Relaxed structures: P63/mmc Mg(0001) on Fm-3m KI(100)

15 cells of Mg(0001) on 5 of KI(100), with [25-70] along [01-3]; the film is strained by −0.2% and −3.9% in the plane and +1.0% along its normal. The learned potential PET-MAD placed the film on the substrate, for up to three pairs of terminations. DFT then relaxed up to 6 Å on each side of the interface, with the rest of the substrate held and the rest of the film rigid, and the same atoms of each slab alone.

The interface (I30K30Mg75), relaxed in r2SCAN+rVV10:
135
Lattice="4.9589 9.9177 0 -9.9177 4.9589 0 0 0 44.8" pbc="T T F"
I 0.001 0.001 6.56
K -2.477 2.482 6.594
I -4.957 4.96 6.56
I 0.001 4.96 6.56
K -7.436 7.441 6.594
K -2.477 7.441 6.594
K 2.482 7.441 6.594
I -4.957 9.918 6.56
I 0.001 9.919 6.56
K -2.477 12.399 6.594
I -2.483 2.48 10.082
K -9.906 4.968 10.066
K -4.947 4.968 10.066
K 0.012 4.968 10.066
I -7.442 7.439 10.082
I -2.483 7.439 10.082
I 2.476 7.439 10.082
K -4.947 9.927 10.066
K 0.012 9.927 10.066
I -2.483 12.398 10.082
I 0 0 13.579
K -2.479 2.479 13.579
I -4.959 4.959 13.579
I 0 4.959 13.579
K -7.438 7.438 13.579
K -2.479 7.438 13.579
K 2.479 7.438 13.579
I -4.959 9.918 13.579
I 0 9.918 13.579
K -2.479 12.397 13.579
K 0 0 17.086
I -2.479 2.479 17.086
K -4.959 4.959 17.086
K 0 4.959 17.086
I -7.438 7.438 17.086
I -2.479 7.438 17.086
I 2.479 7.438 17.086
K -4.959 9.918 17.086
K 0 9.918 17.086
I -2.479 12.397 17.086
K -2.496 2.449 20.54
K -2.494 7.398 20.549
K 2.468 7.417 20.531
I -4.991 4.913 20.604
I -0.005 4.925 20.616
K -7.443 7.417 20.577
I -4.967 9.883 20.61
I -0.021 9.896 20.622
K -2.502 12.362 20.573
I -4.957 14.857 20.627
I -2.509 2.448 23.985
I -2.533 7.403 24.01
I 2.455 7.385 23.969
K -4.952 4.898 24.062
K -0.022 4.92 24.108
I -7.416 7.374 24.123
K -5.008 9.886 24.069
K -0.008 9.858 24.102
K 4.887 9.889 24.114
I -2.528 12.352 24.134
Mg -2.755 12.13 27.304
Mg -6.738 7.496 27.392
Mg -3.763 6.839 27.629
Mg -2.764 3.864 27.667
Mg 2.193 5.508 27.722
Mg 1.198 8.489 27.739
Mg -1.766 9.164 27.737
Mg 3.187 10.791 27.728
Mg -5.724 12.779 27.723
Mg 0.203 3.193 27.785
Mg -5.737 4.53 27.816
Mg -8.717 5.181 27.807
Mg -0.782 6.165 27.789
Mg -4.751 9.818 27.832
Mg 0.203 11.463 27.788
Mg -3.013 2.123 30.347
Mg -2.031 7.415 30.346
Mg -7.96 8.719 30.331
Mg -3.011 10.399 30.349
Mg -3.997 13.343 30.345
Mg -0.044 1.446 30.404
Mg -1.025 4.428 30.394
Mg -3.996 5.095 30.37
Mg -6.984 5.771 30.361
Mg 0.952 6.74 30.371
Mg -4.999 8.056 30.351
Mg 2.94 9.055 30.366
Mg -0.04 9.719 30.399
Mg -5.996 11.042 30.391
Mg -1.037 12.697 30.364
Mg 0.215 3.19 32.982
Mg -2.761 3.851 32.982
Mg -5.736 4.512 32.982
Mg -8.711 5.173 32.982
Mg 2.198 5.504 32.982
Mg -0.777 6.165 32.982
Mg -3.752 6.826 32.982
Mg -6.728 7.487 32.982
Mg 1.206 8.479 32.982
Mg -1.769 9.14 32.982
Mg -4.744 9.802 32.982
Mg 3.19 10.793 32.982
Mg 0.215 11.455 32.982
Mg -2.761 12.116 32.982
Mg -5.736 12.777 32.982
Mg -0.061 1.444 35.6
Mg -3.036 2.105 35.6
Mg -1.053 4.419 35.6
Mg -4.028 5.08 35.6
Mg -7.003 5.741 35.6
Mg 0.931 6.733 35.6
Mg -2.045 7.394 35.6
Mg -5.02 8.055 35.6
Mg -7.995 8.717 35.6
Mg 2.914 9.047 35.6
Mg -0.061 9.708 35.6
Mg -3.036 10.37 35.6
Mg -6.012 11.031 35.6
Mg -1.053 12.684 35.6
Mg -4.028 13.345 35.6
Mg 0.214 3.19 38.24
Mg -2.762 3.851 38.24
Mg -5.737 4.512 38.24
Mg -8.712 5.173 38.24
Mg 2.197 5.504 38.24
Mg -0.778 6.165 38.24
Mg -3.753 6.826 38.24
Mg -6.729 7.487 38.24
Mg 1.205 8.479 38.24
Mg -1.77 9.14 38.24
Mg -4.745 9.801 38.24
Mg 3.189 10.793 38.24
Mg 0.214 11.454 38.24
Mg -2.762 12.116 38.24
Mg -5.737 12.777 38.24

The strained slab of P63/mmc Mg(0001) alone (Mg75), relaxed in r2SCAN+rVV10:
75
Lattice="4.9589 9.9177 0 -9.9177 4.9589 0 0 0 24" pbc="T T F"
Mg -2.772 3.851 6.749
Mg -5.745 4.516 6.746
Mg 2.188 5.506 6.748
Mg -6.738 7.487 6.746
Mg 1.197 8.481 6.748
Mg -1.776 9.142 6.742
Mg 3.18 10.795 6.748
Mg 0.203 11.456 6.747
Mg -2.772 12.115 6.746
Mg -5.746 12.777 6.744
Mg 0.204 3.191 6.751
Mg -8.721 5.175 6.75
Mg -0.785 6.168 6.751
Mg -3.76 6.828 6.755
Mg -4.754 9.8 6.751
Mg -0.037 1.457 9.388
Mg -3.012 2.119 9.388
Mg -1.03 4.433 9.387
Mg -4.003 5.093 9.388
Mg -6.979 5.752 9.389
Mg 0.955 6.746 9.387
Mg -2.023 7.411 9.39
Mg -5 8.067 9.387
Mg -7.971 8.73 9.386
Mg 2.938 9.061 9.385
Mg -0.033 9.721 9.388
Mg -3.011 10.377 9.385
Mg -5.985 11.046 9.388
Mg -1.029 12.694 9.386
Mg -4.003 13.357 9.383
Mg 0.215 3.19 11.999
Mg -2.761 3.851 11.999
Mg -5.736 4.512 11.999
Mg -8.711 5.173 11.999
Mg 2.198 5.504 11.999
Mg -0.777 6.165 11.999
Mg -3.752 6.826 11.999
Mg -6.728 7.487 11.999
Mg 1.206 8.479 11.999
Mg -1.769 9.14 11.999
Mg -4.744 9.802 11.999
Mg 3.19 10.793 11.999
Mg 0.215 11.455 11.999
Mg -2.761 12.116 11.999
Mg -5.736 12.777 11.999
Mg -0.061 1.444 14.617
Mg -3.036 2.105 14.617
Mg -1.053 4.419 14.617
Mg -4.028 5.08 14.617
Mg -7.003 5.741 14.617
Mg 0.931 6.733 14.617
Mg -2.045 7.394 14.617
Mg -5.02 8.055 14.617
Mg -7.995 8.717 14.617
Mg 2.914 9.047 14.617
Mg -0.061 9.708 14.617
Mg -3.036 10.37 14.617
Mg -6.012 11.031 14.617
Mg -1.053 12.684 14.617
Mg -4.028 13.345 14.617
Mg 0.214 3.19 17.258
Mg -2.762 3.851 17.258
Mg -5.737 4.512 17.258
Mg -8.712 5.173 17.258
Mg 2.197 5.504 17.258
Mg -0.778 6.165 17.258
Mg -3.753 6.826 17.258
Mg -6.729 7.487 17.258
Mg 1.205 8.479 17.258
Mg -1.77 9.14 17.258
Mg -4.745 9.801 17.258
Mg 3.189 10.793 17.258
Mg 0.214 11.454 17.258
Mg -2.762 12.116 17.258
Mg -5.737 12.777 17.258
